Relaxed point defects in Gd2V2O7 (P-1)

Each is one defect in a periodic cell, named by the atoms that it adds and removes. Nearby atoms may have rearranged, and its site needn't be the most stable one. Unless it was free, the lattice is the bulk crystal's, which may come from another functional.

One O vacancy (Gd16O55V16, net moment 74 μB), relaxed in r2SCAN+U:
87
Lattice="3.8337 7.0154 6.0235 -4.2467 -6.5378 6.3725 4.9707 -13.3069 12.6256" pbc="T T T"
O 1.147 0.834 2.286
V 0.631 0.602 4.101
Gd 0.575 -2.69 4.754
O -0.37 -0.695 4.954
O 1.254 1.8 5.087
O 0.548 -5.026 5.271
O -1.902 -2.938 5.443
O -3.29 -5.2 6.005
O 2.436 -0.833 6.744
O 0.6 -3.187 7.106
Gd 2.234 1.417 7.289
Gd 1.576 -5.379 7.443
Gd -1.772 -3.896 7.622
O -0.633 -5.729 7.83
V 1.73 -1.989 7.934
O 4.306 1.032 8.45
O 3.708 3.88 8.545
V -1.668 -7.065 8.561
O 3.626 -5.824 8.584
O 3.017 -3.059 8.606
O 0.731 -1.075 9.038
O 0.008 -7.889 9.194
O 2.067 1.662 9.688
O 1.375 -5.263 9.814
O -1.069 -3.373 9.87
O -1.779 -10.182 10.043
V 3.809 0.797 10.252
O -2.211 -7.299 10.374
V 3.118 -6.065 10.388
V 0.302 -4.129 10.639
V -0.395 -10.943 10.786
Gd 3.721 -2.554 10.853
O 2.805 -0.553 10.945
Gd 3.051 -9.4 11.009
O 2.139 -7.401 11.148
O 3.719 -4.873 11.411
Gd 0.612 -0.577 11.364
Gd -0.06 -7.414 11.545
O 1.334 -2.863 11.477
O 3.054 -11.704 11.561
O 0.654 -9.691 11.633
O -0.155 -5.016 12.165
O -0.84 -11.842 12.313
O 5.585 -0.617 12.952
O 5.041 -7.47 13.078
O 3.853 -2.994 13.228
O 3.244 -9.828 13.384
O 1.545 -1.188 13.516
Gd 4.73 -5.201 13.607
Gd 4.041 -12.066 13.731
O 0.884 -8.007 13.689
Gd 1.36 -3.598 13.776
Gd 0.687 -10.428 13.902
O 2.517 -5.47 13.992
O 1.836 -12.302 14.131
V 4.886 -1.782 14.096
V 4.28 -8.604 14.228
V 1.522 -6.831 14.714
O 6.723 -5.619 14.737
V 0.827 -13.669 14.836
O 6.177 -2.799 14.798
O 5.624 -9.561 14.928
O 3.215 -7.683 15.311
O 2.534 -14.476 15.464
O 4.521 -5.033 15.979
O 3.868 -11.89 16.114
O 1.398 -9.99 16.185
O 0.746 -16.823 16.35
O 1.017 -7.06 16.538
V 6.279 -5.877 16.542
O 0.316 -13.926 16.658
V 2.785 -10.746 16.929
V 2.118 -17.557 17.13
Gd 6.26 -9.153 17.187
O 5.262 -7.197 17.282
Gd 3.095 -7.224 17.696
Gd 2.389 -13.993 17.753
O 3.826 -9.506 17.775
O 2.31 -11.64 18.441
O 8.087 -7.291 19.242
O 6.382 -9.643 19.542
O 4.045 -7.829 19.826
Gd 3.853 -10.252 20.061
O 5.036 -12.063 20.255
V 7.401 -8.438 20.411
V 4.054 -13.429 21.064
O 3.44 -13.775 22.867

One V vacancy (Gd16O56V15, net moment 67 μB), relaxed in r2SCAN+U:
87
Lattice="3.8337 7.0154 6.0235 -4.2467 -6.5378 6.3725 4.9707 -13.3069 12.6256" pbc="T T T"
O 1.047 0.833 2.163
V 0.58 0.614 3.988
V -2.865 -4.428 4.696
O -0.388 -0.802 4.71
Gd 0.828 -2.621 4.816
O 1.204 1.8 4.996
O 0.6 -5.004 5.26
O -1.978 -3.24 5.579
O -3.504 -5.56 5.776
O 2.325 -1.121 6.455
O 0.642 -3.181 7.165
Gd 2.077 1.21 7.277
Gd 1.51 -5.339 7.481
O -0.662 -5.633 7.877
V 1.772 -1.99 7.926
V 2.413 4.721 7.922
Gd -1.579 -3.561 8.135
V -1.74 -7.015 8.409
O 4.161 0.92 8.496
O 3.614 -5.83 8.584
O 3.011 -3.06 8.599
O 3.787 3.915 8.62
O 0.797 -0.739 8.737
O 0.031 -8.031 9.023
O 2.025 1.787 9.655
O 1.398 -5.59 9.785
O -1.601 -10.189 10.121
O -1.016 -2.73 10.051
O -2.152 -7.222 10.235
V 2.937 -6.111 10.319
V 3.781 0.776 10.295
O 2.718 -0.563 10.8
V -0.285 -10.891 10.89
Gd 3.657 -2.605 10.891
Gd 0.477 -1.073 11.137
Gd 3.265 -9.275 11.307
O 2.211 -7.351 11.346
O 3.593 -4.958 11.346
Gd -0.048 -7.043 11.428
O 2.923 -11.606 11.538
O 1.617 -2.943 11.508
O 0.723 -9.691 11.616
O -0.801 -11.835 12.257
O -0.371 -5.117 12.354
O 4.741 -7.859 12.894
O 5.613 -0.639 12.981
O 4.372 -3.096 13.148
Gd 1.05 -3.763 13.448
O 1.441 -1.159 13.423
Gd 4.568 -5.496 13.452
Gd 3.952 -12.312 13.646
O 3.233 -10.003 13.553
O 0.837 -7.99 13.677
O 2.386 -5.445 13.926
Gd 0.767 -10.384 13.976
O 1.784 -12.336 14.077
V 5.027 -1.804 14.099
V 4.257 -8.745 14.425
O 6.647 -5.491 14.615
V 1.438 -6.819 14.721
V 0.801 -13.67 14.83
O 6.317 -2.453 15.028
O 5.572 -9.553 15.201
O 3.208 -7.59 15.26
O 2.507 -14.488 15.427
O 4.436 -4.905 15.866
O 3.831 -11.885 16.038
O 1.38 -10.05 16.175
O 0.843 -16.879 16.488
V 6.248 -5.764 16.451
O 0.234 -13.984 16.597
O 1.042 -7.03 16.582
V 2.703 -10.892 16.983
O 5.278 -7.16 17.099
Gd 6.421 -9.104 17.441
Gd 3.113 -7.309 17.631
Gd 2.373 -14.239 17.79
O 3.586 -9.577 17.913
O 2.072 -12.029 18.226
O 7.843 -7.699 19.01
O 6.29 -9.816 19.75
O 4.111 -7.791 19.726
O 3.268 -14.597 19.969
O 4.795 -12.052 20.012
Gd 3.896 -10.098 20.201
V 3.917 -13.349 20.902
O 3.548 -13.36 22.731
